Relaxed structures from a DFT study of CCHCHC(C)CHC adsorbed on Rh(111)

They can include metastable forms and reference structures, such as a clean host or a free molecule. Learned potentials proposed many of the starting structures, and made any amorphous part.

A slab (C7H3Rh64), relaxed in rev-vdW-DF2 with the first 32 atoms held:
74
Lattice="10.7803 0 0 -5.3901 9.336 0 0 0 25" pbc="T T F"
Rh 0 1.556 6
Rh 2.695 1.556 6
Rh 5.39 1.556 6
Rh 8.085 1.556 6
Rh -1.347 3.89 6
Rh 1.347 3.89 6
Rh 4.043 3.89 6
Rh 6.738 3.89 6
Rh -2.695 6.224 6
Rh 0 6.224 6
Rh 2.695 6.224 6
Rh 5.39 6.224 6
Rh -4.043 8.558 6
Rh -1.348 8.558 6
Rh 1.348 8.558 6
Rh 4.043 8.558 6
Rh 1.347 0.778 8.2
Rh 4.043 0.778 8.2
Rh 6.738 0.778 8.2
Rh 9.433 0.778 8.2
Rh 0 3.112 8.2
Rh 2.695 3.112 8.2
Rh 5.39 3.112 8.2
Rh 8.085 3.112 8.2
Rh -1.347 5.446 8.2
Rh 1.347 5.446 8.2
Rh 4.043 5.446 8.2
Rh 6.738 5.446 8.2
Rh -2.695 7.78 8.2
Rh 0 7.78 8.2
Rh 2.695 7.78 8.2
Rh 5.39 7.78 8.2
Rh -0.001 4.668 10.349
Rh -1.349 7.005 10.348
Rh 1.356 7.006 10.344
Rh 0.003 0.007 10.364
Rh 8.085 0.003 10.359
Rh 4.029 2.331 10.37
Rh 6.732 2.339 10.362
Rh 9.424 2.344 10.369
Rh 1.33 2.352 10.383
Rh -2.69 4.664 10.382
Rh 2.679 4.664 10.365
Rh 5.384 4.664 10.362
Rh -4.026 6.993 10.389
Rh 4.042 7.002 10.36
Rh -2.698 9.332 10.381
Rh -0.01 9.326 10.376
Rh 5.36 1.544 12.541
Rh 4.012 3.886 12.544
Rh 6.649 3.886 12.526
Rh 2.723 6.237 12.524
Rh 5.371 6.217 12.537
Rh 4.036 8.52 12.525
Rh -4.087 8.569 12.542
Rh 1.371 8.577 12.529
Rh 0.025 1.503 12.619
Rh 8.008 1.514 12.611
Rh 2.681 1.56 12.557
Rh -2.761 6.189 12.626
Rh 0.058 6.29 12.565
Rh -1.399 3.868 12.659
Rh 1.367 3.895 12.678
Rh -1.378 8.595 12.677
C 9.389 2.184 13.813
C 0.025 4.772 13.815
C -1.331 7.001 13.814
C -1.105 4.762 14.733
C -1.83 6.04 14.742
C -1.378 2.394 15.241
H -2.565 6.263 15.521
C -1.322 3.674 15.693
H 9.347 1.533 15.913
H -1.41 3.915 16.756

A slab (C7H3Rh64), relaxed in rev-vdW-DF2 with the first 32 atoms held:
74
Lattice="10.7803 0 0 -5.3901 9.336 0 0 0 25" pbc="T T F"
Rh 0 1.556 6
Rh 2.695 1.556 6
Rh 5.39 1.556 6
Rh 8.085 1.556 6
Rh -1.347 3.89 6
Rh 1.347 3.89 6
Rh 4.043 3.89 6
Rh 6.738 3.89 6
Rh -2.695 6.224 6
Rh 0 6.224 6
Rh 2.695 6.224 6
Rh 5.39 6.224 6
Rh -4.043 8.558 6
Rh -1.348 8.558 6
Rh 1.348 8.558 6
Rh 4.043 8.558 6
Rh 1.347 0.778 8.2
Rh 4.043 0.778 8.2
Rh 6.738 0.778 8.2
Rh 9.433 0.778 8.2
Rh 0 3.112 8.2
Rh 2.695 3.112 8.2
Rh 5.39 3.112 8.2
Rh 8.085 3.112 8.2
Rh -1.347 5.446 8.2
Rh 1.347 5.446 8.2
Rh 4.043 5.446 8.2
Rh 6.738 5.446 8.2
Rh -2.695 7.78 8.2
Rh 0 7.78 8.2
Rh 2.695 7.78 8.2
Rh 5.39 7.78 8.2
Rh -0.005 0.006 10.372
Rh 2.687 0.006 10.364
Rh 5.381 0.004 10.356
Rh 1.337 2.34 10.365
Rh 4.046 2.346 10.382
Rh 6.745 2.334 10.372
Rh 9.429 2.337 10.354
Rh -0.009 4.66 10.374
Rh 2.694 4.668 10.367
Rh 5.385 4.668 10.356
Rh 8.073 4.662 10.361
Rh -1.353 6.994 10.362
Rh 1.34 6.994 10.359
Rh 4.043 7 10.357
Rh 6.736 6.987 10.386
Rh 2.705 9.33 10.357
Rh 5.368 1.496 12.523
Rh 2.678 1.566 12.546
Rh 1.364 3.912 12.541
Rh 0.019 6.249 12.526
Rh 2.646 6.26 12.526
Rh 4.036 8.539 12.533
Rh -4.049 8.585 12.55
Rh -1.36 8.562 12.531
Rh 1.338 8.571 12.526
Rh 8.068 1.498 12.593
Rh 6.689 3.821 12.639
Rh 3.972 3.892 12.644
Rh -2.695 6.299 12.619
Rh 5.366 6.303 12.609
Rh 0.029 1.546 12.657
Rh -1.315 3.907 12.652
C -2.668 4.769 13.799
C 5.272 4.801 13.83
C 9.432 2.307 13.852
C 7.417 4.142 14.905
C 5.989 4.213 14.916
C 9.074 2.339 15.242
H 5.446 3.591 15.639
C 8.098 3.167 15.736
H 9.535 1.6 15.905
H 7.721 3.01 16.749

A slab (C7H3Rh64), relaxed in rev-vdW-DF2 with the first 32 atoms held:
74
Lattice="10.7803 0 0 -5.3901 9.336 0 0 0 25" pbc="T T F"
Rh 0 1.556 6
Rh 2.695 1.556 6
Rh 5.39 1.556 6
Rh 8.085 1.556 6
Rh -1.347 3.89 6
Rh 1.347 3.89 6
Rh 4.043 3.89 6
Rh 6.738 3.89 6
Rh -2.695 6.224 6
Rh 0 6.224 6
Rh 2.695 6.224 6
Rh 5.39 6.224 6
Rh -4.043 8.558 6
Rh -1.348 8.558 6
Rh 1.348 8.558 6
Rh 4.043 8.558 6
Rh 1.347 0.778 8.2
Rh 4.043 0.778 8.2
Rh 6.738 0.778 8.2
Rh 9.433 0.778 8.2
Rh 0 3.112 8.2
Rh 2.695 3.112 8.2
Rh 5.39 3.112 8.2
Rh 8.085 3.112 8.2
Rh -1.347 5.446 8.2
Rh 1.347 5.446 8.2
Rh 4.043 5.446 8.2
Rh 6.738 5.446 8.2
Rh -2.695 7.78 8.2
Rh 0 7.78 8.2
Rh 2.695 7.78 8.2
Rh 5.39 7.78 8.2
Rh 8.082 0.012 10.348
Rh -1.329 2.333 10.35
Rh 0.004 4.653 10.347
Rh 2.684 0 10.357
Rh 5.386 0.005 10.375
Rh 10.77 0.004 10.38
Rh 1.347 2.321 10.379
Rh 4.044 2.321 10.377
Rh 6.721 2.33 10.35
Rh -2.693 4.663 10.361
Rh 2.691 4.661 10.366
Rh 5.379 4.669 10.36
Rh -1.343 7.008 10.368
Rh 1.341 7.014 10.393
Rh 4.03 7.02 10.384
Rh 6.732 7.006 10.361
Rh 2.706 1.531 12.54
Rh -1.349 3.945 12.522
Rh 1.336 3.871 12.53
Rh 4.044 3.861 12.538
Rh 6.725 3.937 12.525
Rh -2.737 6.203 12.531
Rh 2.733 6.16 12.534
Rh 5.381 6.222 12.531
Rh -4.008 8.53 12.539
Rh 8.102 1.663 12.596
Rh 0.004 6.169 12.63
Rh -1.394 8.54 12.645
Rh 4.032 8.493 12.648
Rh 0.019 1.558 12.675
Rh 5.394 1.59 12.693
Rh 1.349 8.489 12.701
C 9.414 0.817 13.845
C 6.805 0.868 13.844
C -0.114 7.677 13.874
C 1.972 9.224 14.758
C 3.443 9.232 14.759
C 0.064 7.808 15.297
H 4.005 8.7 15.534
C 1.144 8.506 15.736
H -0.65 7.336 15.978
H 1.4 8.571 16.797

A slab (C7H3Rh64), relaxed in rev-vdW-DF2 with the first 32 atoms held:
74
Lattice="10.7803 0 0 -5.3901 9.336 0 0 0 25" pbc="T T F"
Rh 0 1.556 6
Rh 2.695 1.556 6
Rh 5.39 1.556 6
Rh 8.085 1.556 6
Rh -1.347 3.89 6
Rh 1.347 3.89 6
Rh 4.043 3.89 6
Rh 6.738 3.89 6
Rh -2.695 6.224 6
Rh 0 6.224 6
Rh 2.695 6.224 6
Rh 5.39 6.224 6
Rh -4.043 8.558 6
Rh -1.348 8.558 6
Rh 1.348 8.558 6
Rh 4.043 8.558 6
Rh 1.347 0.778 8.2
Rh 4.043 0.778 8.2
Rh 6.738 0.778 8.2
Rh 9.433 0.778 8.2
Rh 0 3.112 8.2
Rh 2.695 3.112 8.2
Rh 5.39 3.112 8.2
Rh 8.085 3.112 8.2
Rh -1.347 5.446 8.2
Rh 1.347 5.446 8.2
Rh 4.043 5.446 8.2
Rh 6.738 5.446 8.2
Rh -2.695 7.78 8.2
Rh 0 7.78 8.2
Rh 2.695 7.78 8.2
Rh 5.39 7.78 8.2
Rh 2.696 0.005 10.331
Rh 4.054 2.341 10.336
Rh -1.327 2.324 10.394
Rh 1.335 2.343 10.351
Rh 6.734 2.332 10.359
Rh -2.678 4.666 10.369
Rh -0.004 4.67 10.42
Rh 2.666 4.656 10.388
Rh 5.379 4.672 10.355
Rh -4.039 7.017 10.378
Rh -1.351 6.997 10.361
Rh 1.321 6.985 10.379
Rh 4.016 6.994 10.371
Rh -0.005 9.327 10.36
Rh 2.68 9.328 10.361
Rh 5.387 9.335 10.357
Rh 8.053 1.546 12.541
Rh 5.417 1.575 12.522
Rh 2.727 1.672 12.523
Rh -1.411 3.868 12.54
Rh 4.063 3.917 12.531
Rh 6.712 3.888 12.527
Rh 5.326 6.209 12.528
Rh 3.986 8.523 12.528
Rh 1.359 8.56 12.531
Rh -0.084 1.494 12.642
Rh -2.795 6.184 12.604
Rh 2.619 6.19 12.559
Rh -4.119 8.53 12.559
Rh -1.289 8.55 12.608
Rh 1.289 3.872 12.782
Rh -0.058 6.21 12.777
C 2.783 0.124 13.632
C 1.33 2.163 13.894
C -1.532 7.059 13.908
C -3.5 9.261 14.721
C 1.016 1.117 14.828
C -2.362 7.059 15.08
C -3.306 8.046 15.456
H 0.289 1.233 15.636
H -2.272 6.194 15.746
H -3.924 7.841 16.333
